Relaxed point defects in Zr3Pd4P3 (Pnma)

Each is one defect in a periodic cell, named by the atoms that it adds and removes. Nearby atoms may have rearranged, and its site needn't be the most stable one. Unless it was free, the lattice is the bulk crystal's, which may come from another functional.

One interstitial H atom (HP24Pd32Zr24), relaxed in r2SCAN with the lattice free:
81
Lattice="0.0003 7.6578 -0.0011 -0.0042 -0.0014 10.0397 16.5049 -19.1438 -0.0041" pbc="T T T"
Zr 12.615 -12.406 0.153
Zr 12.584 -8.63 0.214
P 14.638 -14.349 0.357
P 14.636 -10.519 0.363
Zr 7.249 -6.692 0.884
Zr 7.251 -2.854 0.882
P 5.327 -4.776 1.097
P 5.328 -0.945 1.097
Pd 10.38 -10.535 1.177
Pd 10.316 -6.711 1.172
Zr 0.818 0.964 1.163
Zr 0.817 4.8 1.164
Pd 15.195 -16.268 1.819
H 11.767 -13.497 1.792
Pd 15.183 -12.437 1.828
P 9.001 -8.626 1.82
P 8.959 -4.763 1.816
Pd 2.92 -0.947 1.885
Pd 2.917 2.883 1.883
Pd 13.154 -14.382 2.41
Pd 13.113 -10.531 2.363
Pd 4.853 -2.86 2.643
Pd 4.848 0.968 2.643
Pd 11.167 -8.622 3.13
Pd 11.161 -12.417 3.164
Pd 6.9 -4.777 3.181
Pd 6.914 -0.946 3.176
P 0.767 2.883 3.195
P 0.766 6.71 3.195
Zr 9.045 -2.866 3.84
Pd 2.134 0.968 3.83
Pd 2.139 4.797 3.829
P 13.618 -12.426 3.943
P 13.592 -8.619 3.9
Zr 9.033 -6.694 3.86
Zr 15.533 -14.349 4.124
Zr 15.525 -10.517 4.116
P 6.366 -6.693 4.636
P 6.371 -2.86 4.635
Zr 4.309 -4.776 4.767
Zr 4.312 -0.947 4.766
Zr 12.222 -10.518 5.262
Zr 12.228 -6.696 5.297
P 10.154 -8.603 5.388
P 10.149 -4.788 5.403
Zr 1.024 -0.946 5.907
Zr 1.024 2.883 5.905
P 2.943 -2.861 6.12
P 2.944 0.967 6.119
Pd 14.402 -16.258 6.177
Pd 14.417 -12.435 6.209
Zr 7.461 -8.607 6.188
Zr 7.461 -4.777 6.187
P 15.782 -18.171 6.822
P 15.781 -14.351 6.827
Pd 9.603 -10.522 6.839
Pd 9.6 -6.697 6.861
Pd 5.352 -2.862 6.902
Pd 5.354 0.968 6.904
Pd 11.679 -12.432 7.373
Pd 11.667 -8.607 7.385
Pd 3.423 -0.948 7.664
Pd 3.42 2.882 7.664
Pd 13.608 -14.362 8.118
Pd 13.617 -10.502 8.107
P 7.51 -6.691 8.218
P 7.509 -2.862 8.212
Pd 1.36 0.969 8.194
Pd 1.356 4.795 8.196
Zr 15.723 -16.264 8.849
Zr 15.723 -12.43 8.854
P 11.187 -10.521 8.928
P 11.191 -6.69 8.929
Pd 6.139 -4.777 8.852
Pd 6.141 -0.947 8.85
Zr 9.261 -8.616 9.141
Zr 9.259 -4.771 9.139
P 1.899 -0.947 9.65
P 1.897 2.881 9.652
Zr 3.958 -2.862 9.784
Zr 3.957 0.967 9.783
